Relaxed crystal structures

GeIr2O5 (Cmcm), relaxed in r2SCAN:
{"group": "Cmcm", "cell": {"a": 3.107, "b": 11.289, "c": 11.147}, "sites": [["Ge", "4c", 0, 0.4056, 0.25], ["Ir", "4a", 0, 0, 0], ["Ir", "4c", 0, 0.6172, 0.25], ["O", "4c", 0, 0.8217, 0.25], ["O", "8f", 0, 0.1052, 0.1375], ["O", "8f", 0, 0.4126, 0.0742]]}

GeIr2O5 (P-1), relaxed in r2SCAN:
{"group": "P-1", "cell": {"a": 7.511, "b": 8.544, "c": 6.081, "alpha": 91.99, "beta": 100.77, "gamma": 106.12}, "sites": [["Ir", "2i", 0.3233, 0.7061, 0.456], ["Ir", "2i", 0.3036, 0.6999, 0.951], ["Ir", "2i", 0.1055, 0.3849, 0.6382], ["Ir", "2i", 0.1086, 0.918, 0.1635], ["Ge", "2i", 0.2948, 0.0545, 0.7126], ["Ge", "2i", 0.2894, 0.3379, 0.1801], ["O", "2i", 0.0939, 0.1555, 0.13], ["O", "2i", 0.1166, 0.6864, 0.1807], ["O", "2i", 0.2934, 0.4541, 0.9418], ["O", "2i", 0.3001, 0.9403, 0.9532], ["O", "2i", 0.0993, 0.1391, 0.6541], ["O", "2i", 0.1188, 0.6249, 0.6374], ["O", "2i", 0.2958, 0.4559, 0.431], ["O", "2i", 0.3041, 0.945, 0.4642], ["O", "2i", 0.4948, 0.2682, 0.2382], ["O", "2i", 0.495, 0.232, 0.7604]]}

GeIr2O5 (P21/c), relaxed in r2SCAN:
{"group": "P2_1/c", "cell": {"a": 28.173, "b": 4.424, "c": 5.395, "beta": 84.94}, "sites": [["Ir", "4e", 0.0109, 0.2419, 0.1177], ["Ir", "4e", 0.0934, 0.0049, 0.095], ["Ir", "4e", 0.1897, -0.0002, 0.7258], ["Ir", "4e", 0.2827, -0.0015, 0.3519], ["Ge", "4e", 0.3726, -0.0042, 1.0006], ["Ge", "4e", 0.4574, 0.0011, 0.6664], ["O", "4e", 0.1247, 0.3063, 0.2918], ["O", "4e", 0.066, 0.7004, 0.8942], ["O", "4e", 0.2188, 0.3067, 0.9203], ["O", "4e", 0.162, 0.6953, 0.5299], ["O", "4e", 0.3123, 0.3136, 0.5429], ["O", "4e", 0.2537, 0.6885, 0.1617], ["O", "4e", 0.3983, 0.3032, 0.2078], ["O", "4e", 0.3463, 0.7026, 0.7886], ["O", "4e", 0.4837, 0.3042, 0.8735], ["O", "4e", 0.4315, 0.6968, 0.4588]]}

GeIr2O5 (Cc), relaxed in r2SCAN:
{"group": "Cc", "cell": {"a": 70.194, "b": 4.462, "c": 5.379, "beta": 88.33}, "sites": [["Ir", "4a", 0.0036, 0.9781, 0.121], ["Ir", "4a", 0.9965, 0.4876, 0.8991], ["Ir", "4a", 0.0378, 0.7534, 0.1449], ["Ir", "4a", 0.0755, 0.7503, 0.7986], ["Ir", "4a", 0.1128, 0.7509, 0.453], ["Ir", "4a", 0.1499, 0.7481, 0.104], ["Ir", "4a", 0.3573, 0.7519, 0.2205], ["Ir", "4a", 0.3944, 0.7494, 0.8716], ["Ir", "4a", 0.4318, 0.7471, 0.5262], ["Ir", "4a", 0.4692, 0.7803, 0.1919], ["Ge", "4a", 0.1857, 0.746, 0.7785], ["Ge", "4a", 0.2196, 0.7507, 0.4695], ["Ge", "4a", 0.2536, 0.75, 0.1622], ["Ge", "4a", 0.2875, 0.7493, 0.8548], ["Ge", "4a", 0.3214, 0.7539, 0.5459], ["O", "4a", 0.0498, 0.0568, 0.348], ["O", "4a", 0.0266, 0.4517, 0.9325], ["O", "4a", 0.0872, 0.0589, 0.9995], ["O", "4a", 0.0644, 0.4415, 0.5977], ["O", "4a", 0.1243, 0.0598, 0.6527], ["O", "4a", 0.1011, 0.4392, 0.2533], ["O", "4a", 0.1616, 0.0654, 0.302], ["O", "4a", 0.1383, 0.4384, 0.9061], ["O", "4a", 0.196, 0.0556, 0.9922], ["O", "4a", 0.1753, 0.4507, 0.5598], ["O", "4a", 0.23, 0.0565, 0.6831], ["O", "4a", 0.2093, 0.4443, 0.2555], ["O", "4a", 0.264, 0.0572, 0.3757], ["O", "4a", 0.2432, 0.4428, 0.9486], ["O", "4a", 0.2978, 0.0557, 0.0688], ["O", "4a", 0.2772, 0.4435, 0.6412], ["O", "4a", 0.3318, 0.0495, 0.7644], ["O", "4a", 0.3112, 0.4443, 0.3322], ["O", "4a", 0.3688, 0.0616, 0.4183], ["O", "4a", 0.3455, 0.4346, 0.0225], ["O", "4a", 0.406, 0.0603, 0.0714], ["O", "4a", 0.3829, 0.4402, 0.6719], ["O", "4a", 0.443, 0.0595, 0.7256], ["O", "4a", 0.42, 0.4395, 0.3269], ["O", "4a", 0.457, 0.4526, 0.9758]]}

GeIr2O5 (Pmc21), relaxed in r2SCAN:
{"group": "Pmc2_1", "cell": {"a": 3.14, "b": 4.487, "c": 13.184}, "sites": [["Ir", "2a", 0, 0.095, 0], ["Ir", "2b", 0.5, 0.6103, 0.1719], ["Ge", "2a", 0, 0.1168, 0.333], ["O", "2b", 0.5, 0.2963, 0.9409], ["O", "2b", 0.5, 0.8954, 0.0632], ["O", "2a", 0, 0.4028, 0.1147], ["O", "2a", 0, 0.8144, 0.24], ["O", "2b", 0.5, 0.2914, 0.2846]]}

GeIr2O5 (Pm), relaxed in r2SCAN:
{"group": "Pm", "cell": {"a": 63.184, "b": 3.068, "c": 4.424, "beta": 91.72}, "sites": [["Ir", "1a", 0.0171, 0, 0.066], ["Ir", "1b", 0.0131, 0.5, 0.5645], ["Ir", "1a", 0.9827, 0, 0.388], ["Ir", "1b", 0.979, 0.5, 0.8913], ["Ge", "1a", 0.0533, 0, 0.007], ["Ge", "1b", 0.087, 0.5, 0.5287], ["Ge", "1a", 0.1208, 0, 0.0428], ["Ge", "1b", 0.1545, 0.5, 0.5582], ["Ge", "1a", 0.1882, 0, 0.0701], ["Ir", "1b", 0.2235, 0.5, 0.5804], ["Ir", "1a", 0.2598, 0, 0.0954], ["Ir", "1b", 0.2964, 0.5, 0.611], ["Ir", "1a", 0.3331, 0, 0.1265], ["Ir", "1b", 0.3697, 0.5, 0.642], ["Ir", "1a", 0.4063, 0, 0.1576], ["Ir", "1b", 0.443, 0.5, 0.6733], ["Ir", "1a", 0.4796, 0, 0.189], ["Ir", "1b", 0.5162, 0.5, 0.7046], ["Ir", "1a", 0.5529, 0, 0.2202], ["Ir", "1b", 0.5895, 0.5, 0.7358], ["Ir", "1a", 0.6261, 0, 0.2515], ["Ir", "1b", 0.6628, 0.5, 0.7674], ["Ir", "1a", 0.6994, 0, 0.2832], ["Ir", "1b", 0.7361, 0.5, 0.7989], ["Ir", "1a", 0.7724, 0, 0.3149], ["Ge", "1b", 0.8076, 0.5, 0.8348], ["Ge", "1a", 0.8414, 0, 0.3518], ["Ge", "1b", 0.8751, 0.5, 0.865], ["Ge", "1a", 0.9088, 0, 0.3803], ["Ge", "1b", 0.9424, 0.5, 0.8858], ["O", "1b", 0.0655, 0.5, 0.8256], ["O", "1a", 0.0994, 0, 0.729], ["O", "1a", 0.0722, 0, 0.3371], ["O", "1b", 0.1332, 0.5, 0.8542], ["O", "1b", 0.1063, 0.5, 0.2247], ["O", "1a", 0.1668, 0, 0.7581], ["O", "1a", 0.1401, 0, 0.3625], ["O", "1b", 0.2004, 0.5, 0.8853], ["O", "1b", 0.1741, 0.5, 0.2596], ["O", "1a", 0.2373, 0, 0.7853], ["O", "1a", 0.2089, 0, 0.3731], ["O", "1b", 0.2738, 0.5, 0.9028], ["O", "1b", 0.2458, 0.5, 0.2866], ["O", "1a", 0.3104, 0, 0.8168], ["O", "1a", 0.2825, 0, 0.4057], ["O", "1b", 0.347, 0.5, 0.9324], ["O", "1b", 0.3191, 0.5, 0.3202], ["O", "1a", 0.3836, 0, 0.8479], ["O", "1a", 0.3558, 0, 0.436], ["O", "1b", 0.4202, 0.5, 0.9638], ["O", "1b", 0.3925, 0.5, 0.3515], ["O", "1a", 0.4569, 0, 0.8792], ["O", "1a", 0.4291, 0, 0.4674], ["O", "1b", 0.4935, 0.5, 0.9949], ["O", "1b", 0.4657, 0.5, 0.3829], ["O", "1a", 0.5301, 0, 0.9105], ["O", "1a", 0.5023, 0, 0.4987], ["O", "1b", 0.5668, 0.5, 0.0262], ["O", "1b", 0.539, 0.5, 0.4143], ["O", "1a", 0.6034, 0, 0.9416], ["O", "1a", 0.5756, 0, 0.5302], ["O", "1b", 0.64, 0.5, 0.0574], ["O", "1b", 0.6122, 0.5, 0.4456], ["O", "1a", 0.6767, 0, 0.973], ["O", "1a", 0.6489, 0, 0.5614], ["O", "1b", 0.7133, 0.5, 0.0898], ["O", "1b", 0.6855, 0.5, 0.4771], ["O", "1a", 0.75, 0, 1.0021], ["O", "1a", 0.7221, 0, 0.5944], ["O", "1b", 0.7869, 0.5, 0.1201], ["O", "1b", 0.7586, 0.5, 0.508], ["O", "1a", 0.8217, 0, 1.0363], ["O", "1a", 0.7954, 0, 0.6396], ["O", "1b", 0.8557, 0.5, 0.1685], ["O", "1b", 0.829, 0.5, 0.541], ["O", "1a", 0.8896, 0, 0.0588], ["O", "1a", 0.8626, 0, 0.6664], ["O", "1b", 0.9238, 0.5, 0.2035], ["O", "1b", 0.8963, 0.5, 0.5681], ["O", "1a", 0.9299, 0, 0.6989]]}

GeIr2O5 (P-1), relaxed in r2SCAN:
{"group": "P-1", "cell": {"a": 4.484, "b": 4.476, "c": 42.435, "alpha": 89.02, "beta": 89.49, "gamma": 90.24}, "sites": [["Ir", "1a", 0, 0, 0], ["Ir", "2i", 0.5021, 0.2441, 0.015], ["Ir", "2i", 0.0412, 0.5119, 0.0314], ["Ge", "2i", 0.5174, 0.0645, 0.0691], ["Ge", "2i", 0.0348, 0.5686, 0.1027], ["Ge", "2i", 0.533, 0.0603, 0.1363], ["Ge", "2i", 0.0281, 0.5529, 0.1697], ["Ge", "2i", 0.5249, 0.0481, 0.2035], ["Ir", "2i", 0.022, 0.5423, 0.2395], ["Ir", "2i", 0.519, 0.0364, 0.2759], ["Ir", "2i", 0.0158, 0.5303, 0.3136], ["Ir", "2i", 0.5126, 0.0242, 0.3508], ["Ir", "2i", 0.0095, 0.5182, 0.3881], ["Ir", "2i", 0.5063, 0.0121, 0.4254], ["Ir", "2i", 0.0032, 0.5061, 0.4627], ["Ir", "1f", 0.5, 0, 0.5], ["O", "2i", 0.8492, 0.368, 0.0706], ["O", "2i", 0.2217, 0.7562, 0.0681], ["O", "2i", 0.3404, 0.2566, 0.1026], ["O", "2i", 0.7203, 0.8678, 0.1019], ["O", "2i", 0.8389, 0.366, 0.136], ["O", "2i", 0.2224, 0.7542, 0.1359], ["O", "2i", 0.336, 0.2474, 0.1697], ["O", "2i", 0.7204, 0.86, 0.1696], ["O", "2i", 0.829, 0.3511, 0.2026], ["O", "2i", 0.2212, 0.7453, 0.2026], ["O", "2i", 0.3333, 0.2319, 0.2384], ["O", "2i", 0.7108, 0.8529, 0.2384], ["O", "2i", 0.8268, 0.3438, 0.2764], ["O", "2i", 0.211, 0.7289, 0.2764], ["O", "2i", 0.3251, 0.2214, 0.3136], ["O", "2i", 0.7065, 0.8392, 0.3136], ["O", "2i", 0.8216, 0.3328, 0.3508], ["O", "2i", 0.2037, 0.7157, 0.3508], ["O", "2i", 0.3185, 0.2095, 0.3881], ["O", "2i", 0.7005, 0.8268, 0.3881], ["O", "2i", 0.8153, 0.3207, 0.4254], ["O", "2i", 0.1973, 0.7036, 0.4254], ["O", "2i", 0.3121, 0.1975, 0.4627], ["O", "2i", 0.6942, 0.8146, 0.4627], ["O", "2i", 0.809, 0.3086, 0.5]]}

GeIr2O5 (P1), relaxed in r2SCAN:
{"group": "P1", "cell": {"a": 4.458, "b": 4.49, "c": 42.268, "alpha": 89.88, "beta": 88.65, "gamma": 90.16}, "sites": [["Ir", "1a", 0, 0, 0], ["Ir", "1a", 0.5031, 0.1896, 0.022], ["Ir", "1a", 0.4617, 0.6988, 0.9946], ["Ir", "1a", 0.0235, 0.5005, 0.0356], ["Ir", "1a", 0.9473, 0.486, 0.9728], ["Ge", "1a", 0.5004, 0.0435, 0.0757], ["Ge", "1a", 0.0092, 0.5497, 0.1083], ["Ge", "1a", 0.5024, 0.0474, 0.1426], ["Ge", "1a", -0.0072, 0.5447, 0.176], ["Ge", "1a", 0.4849, 0.0446, 0.2098], ["Ge", "1a", -0.0225, 0.5439, 0.2434], ["Ge", "1a", 0.4699, 0.0432, 0.2771], ["Ge", "1a", -0.0377, 0.5425, 0.3109], ["Ge", "1a", 0.4548, 0.0418, 0.3444], ["Ge", "1a", -0.0528, 0.5411, 0.3784], ["Ir", "1a", 0.4391, 0.0403, 0.4146], ["Ir", "1a", -0.0691, 0.5396, 0.4512], ["Ir", "1a", 0.4224, 0.0388, 0.4891], ["Ir", "1a", -0.086, 0.538, 0.5265], ["Ir", "1a", 0.4056, 0.0372, 0.564], ["Ir", "1a", -0.1028, 0.5365, 0.6014], ["Ir", "1a", 0.3889, 0.0357, 0.6389], ["Ir", "1a", -0.1196, 0.5349, 0.6764], ["Ir", "1a", 0.372, 0.0341, 0.7139], ["Ir", "1a", -0.1364, 0.5334, 0.7513], ["Ir", "1a", 0.3552, 0.0327, 0.7889], ["Ir", "1a", -0.1532, 0.5329, 0.8262], ["Ir", "1a", 0.3398, 0.0329, 0.8641], ["Ir", "1a", -0.1674, 0.5337, 0.9007], ["Ir", "1a", 0.3241, 0.0387, 0.9416], ["O", "1a", 0.8266, 0.3488, 0.0762], ["O", "1a", 0.2027, 0.7349, 0.0737], ["O", "1a", 0.3128, 0.238, 0.1089], ["O", "1a", 0.6969, 0.8515, 0.1083], ["O", "1a", 0.8068, 0.3545, 0.1423], ["O", "1a", 0.1933, 0.7392, 0.1421], ["O", "1a", 0.2991, 0.2372, 0.176], ["O", "1a", 0.6866, 0.8535, 0.176], ["O", "1a", 0.7911, 0.353, 0.2096], ["O", "1a", 0.1791, 0.7362, 0.2096], ["O", "1a", 0.2834, 0.2354, 0.2433], ["O", "1a", 0.6716, 0.8524, 0.2433], ["O", "1a", 0.7758, 0.3518, 0.277], ["O", "1a", 0.1641, 0.7347, 0.277], ["O", "1a", 0.2682, 0.234, 0.3106], ["O", "1a", 0.6566, 0.851, 0.3106], ["O", "1a", 0.7604, 0.35, 0.3446], ["O", "1a", 0.1492, 0.7336, 0.3446], ["O", "1a", 0.2498, 0.2364, 0.3776], ["O", "1a", 0.645, 0.8459, 0.3776], ["O", "1a", 0.7491, 0.3523, 0.4135], ["O", "1a", 0.1295, 0.7284, 0.4135], ["O", "1a", 0.2377, 0.231, 0.4517], ["O", "1a", 0.6238, 0.8482, 0.4517], ["O", "1a", 0.731, 0.3489, 0.4891], ["O", "1a", 0.1139, 0.7287, 0.4891], ["O", "1a", 0.2221, 0.2285, 0.5265], ["O", "1a", 0.6059, 0.8476, 0.5265], ["O", "1a", 0.714, 0.347, 0.564], ["O", "1a", 0.0973, 0.7275, 0.564], ["O", "1a", 0.2053, 0.2269, 0.6015], ["O", "1a", 0.5891, 0.846, 0.6015], ["O", "1a", 0.6971, 0.3454, 0.6389], ["O", "1a", 0.0806, 0.7261, 0.6389], ["O", "1a", 0.1886, 0.2254, 0.6764], ["O", "1a", 0.5722, 0.8444, 0.6764], ["O", "1a", 0.6804, 0.3436, 0.7139], ["O", "1a", 0.0636, 0.7247, 0.7139], ["O", "1a", 0.1722, 0.2241, 0.7514], ["O", "1a", 0.555, 0.8427, 0.7514], ["O", "1a", 0.6641, 0.3416, 0.7888], ["O", "1a", 0.0465, 0.7239, 0.7888], ["O", "1a", 0.1562, 0.2236, 0.8264], ["O", "1a", 0.5374, 0.8409, 0.8264], ["O", "1a", 0.648, 0.3409, 0.8638], ["O", "1a", 0.028, 0.7268, 0.8635], ["O", "1a", 0.1491, 0.2344, 0.9008], ["O", "1a", 0.5278, 0.8463, 0.9015], ["O", "1a", 0.6582, 0.3304, 0.9397], ["O", "1a", 0.0233, 0.7336, 0.9359]]}
